Relaxed structures: F-43m AlAs(111)B on R-3m Bi2Se3(0001)

4 cells of AlAs(111)B on 4 of Bi2Se3(0001), with [01-1] along [1-210]; the film is strained by +3.5% and +3.5% in the plane and −1.5% along its normal. The learned potential PET-MAD placed the film on the substrate, for up to three pairs of terminations. DFT then relaxed up to 6 Å on each side of the interface, with the rest of the substrate held and the rest of the film rigid, and the same atoms of each slab alone.

The interface (28 Al, 28 As, 24 Bi and 36 Se atoms), relaxed in r2SCAN+rVV10:
116
Lattice="8.2951 0 0 -4.1476 7.1838 0 0 0 64.8" pbc="T T F"
Se 0.008 0.007 6.893
Se 4.156 0.007 6.893
Se -2.066 3.599 6.893
Se 2.082 3.599 6.893
Bi 2.08 1.204 8.432
Bi 6.228 1.204 8.432
Bi 0.006 4.795 8.432
Bi 4.154 4.795 8.432
Se 0.005 2.398 10.369
Se 4.153 2.398 10.369
Se -2.069 5.99 10.369
Se 2.079 5.99 10.369
Bi 0 0 12.288
Bi 4.148 0 12.288
Bi -2.074 3.592 12.288
Bi 2.074 3.592 12.288
Se 2.074 1.197 13.847
Se 6.221 1.197 13.847
Se 0 4.789 13.847
Se 4.148 4.789 13.847
Se 0 2.395 16.593
Se 4.148 2.395 16.593
Se -2.074 5.986 16.593
Se 2.074 5.986 16.593
Bi 0 0 18.152
Bi 4.148 0 18.152
Bi -2.074 3.592 18.152
Bi 2.074 3.592 18.152
Se 2.074 1.197 20.087
Se 6.221 1.197 20.087
Se 0 4.789 20.087
Se 4.148 4.789 20.087
Bi 0 2.395 22.023
Bi 4.148 2.395 22.023
Bi -2.074 5.986 22.023
Bi 2.074 5.986 22.023
Se 0 0 23.582
Se 4.148 0 23.582
Se -2.074 3.592 23.582
Se 2.074 3.592 23.582
Se 2.074 1.197 26.328
Se 6.221 1.197 26.328
Se 0 4.789 26.328
Se 4.148 4.789 26.328
Bi 0 2.395 27.887
Bi 4.148 2.395 27.887
Bi -2.074 5.986 27.887
Bi 2.074 5.986 27.887
Se 8.294 0 29.798
Se -2.064 3.602 29.819
Se 2.057 3.601 29.824
Se -0.004 7.169 29.819
Bi 2.072 1.195 31.748
Bi 6.22 1.196 31.74
Bi 4.147 4.789 31.748
Bi -0.002 4.788 31.754
Se -0.007 2.377 33.302
Se 4.142 2.396 33.285
Se -2.095 5.997 33.313
Se 2.084 5.999 33.302
As -2.049 3.632 36.039
As 2.01 3.631 36.046
As -0.02 7.145 36.039
Al -0.021 4.803 37.028
Al 2.581 1.511 37.069
Al 5.673 1.516 37.064
Al 4.131 4.197 37.068
As 2.021 1.19 39.432
As 6.242 1.188 39.428
As 4.13 4.843 39.432
As -0.018 4.802 39.476
Al -0.018 2.429 40.198
Al 4.13 2.408 40.187
Al -2.075 5.99 40.199
Al 2.038 5.989 40.198
As -0.025 2.412 42.657
As 4.123 2.412 42.657
As -2.099 6.004 42.657
As 2.049 6.004 42.657
Al 4.123 0.017 43.422
Al 8.271 0.017 43.422
Al 2.049 3.609 43.422
Al 6.197 3.609 43.422
As 4.123 0.017 45.878
As 8.27 0.017 45.878
As 2.049 3.609 45.878
As 6.196 3.609 45.878
Al 2.049 1.214 46.643
Al 6.197 1.214 46.643
Al -0.024 4.806 46.643
Al 4.123 4.806 46.643
As 2.049 1.215 49.1
As 6.196 1.215 49.1
As -0.025 4.806 49.1
As 4.123 4.806 49.1
Al -0.024 2.412 49.865
Al 4.123 2.412 49.865
Al -2.098 6.004 49.865
Al 2.049 6.004 49.865
As -0.025 2.412 52.322
As 4.123 2.412 52.322
As -2.099 6.004 52.322
As 2.049 6.004 52.322
Al 4.123 0.009 52.988
Al 2.042 3.614 52.99
Al 6.206 3.614 52.99
Al 8.27 0.018 53.337
As 4.126 0.002 55.427
As -2.08 3.617 55.428
As 2.036 3.618 55.429
Al -0.022 4.808 55.589
As 8.275 0.014 56.009
Al 2.299 1.357 56.457
Al 5.958 1.354 56.456
Al 4.125 4.519 56.455
As 4.129 2.407 57.935

The strained slab of F-43m AlAs(111)B alone (28 Al and 28 As atoms), relaxed in r2SCAN+rVV10:
56
Lattice="8.2951 0 0 -4.1476 7.1838 0 0 0 35.84" pbc="T T F"
As -2.03 3.616 6.97
As 2.028 3.621 6.969
As 0.004 7.137 6.97
Al 2.593 1.499 7.992
Al 5.7 1.501 7.994
Al 4.148 4.195 7.993
Al -0.004 4.793 7.973
As 2.035 1.183 10.365
As 6.253 1.182 10.367
As -0.005 4.794 10.421
As 4.143 4.834 10.366
Al -0.005 2.421 11.14
Al 4.143 2.4 11.127
Al -2.061 5.982 11.141
Al 2.05 5.981 11.14
As -0.007 2.399 13.601
As 4.141 2.399 13.601
As -2.081 5.991 13.601
As 2.067 5.991 13.601
Al 4.141 0.004 14.366
Al 8.289 0.004 14.366
Al 2.067 3.596 14.366
Al 6.215 3.596 14.366
As 4.141 0.004 16.823
As 8.288 0.004 16.823
As 2.067 3.596 16.823
As 6.214 3.596 16.823
Al 2.067 1.201 17.588
Al 6.215 1.201 17.588
Al -0.007 4.793 17.588
Al 4.141 4.793 17.588
As 2.067 1.202 20.044
As 6.214 1.202 20.044
As -0.007 4.793 20.044
As 4.141 4.793 20.044
Al -0.007 2.399 20.809
Al 4.141 2.399 20.809
Al -2.08 5.99 20.809
Al 2.067 5.99 20.809
As -0.007 2.399 23.266
As 4.141 2.399 23.266
As -2.081 5.991 23.266
As 2.067 5.991 23.266
Al -2.072 3.601 23.934
Al 2.059 3.601 23.934
Al -0.006 7.18 23.933
Al 8.288 0.004 24.282
As -2.062 3.604 26.372
As 2.054 3.605 26.373
As -0.003 7.173 26.371
Al -0.005 4.795 26.533
As 8.292 0.001 26.953
Al 2.317 1.343 27.401
Al 5.976 1.341 27.4
Al 4.143 4.506 27.399
As 4.147 2.394 28.879
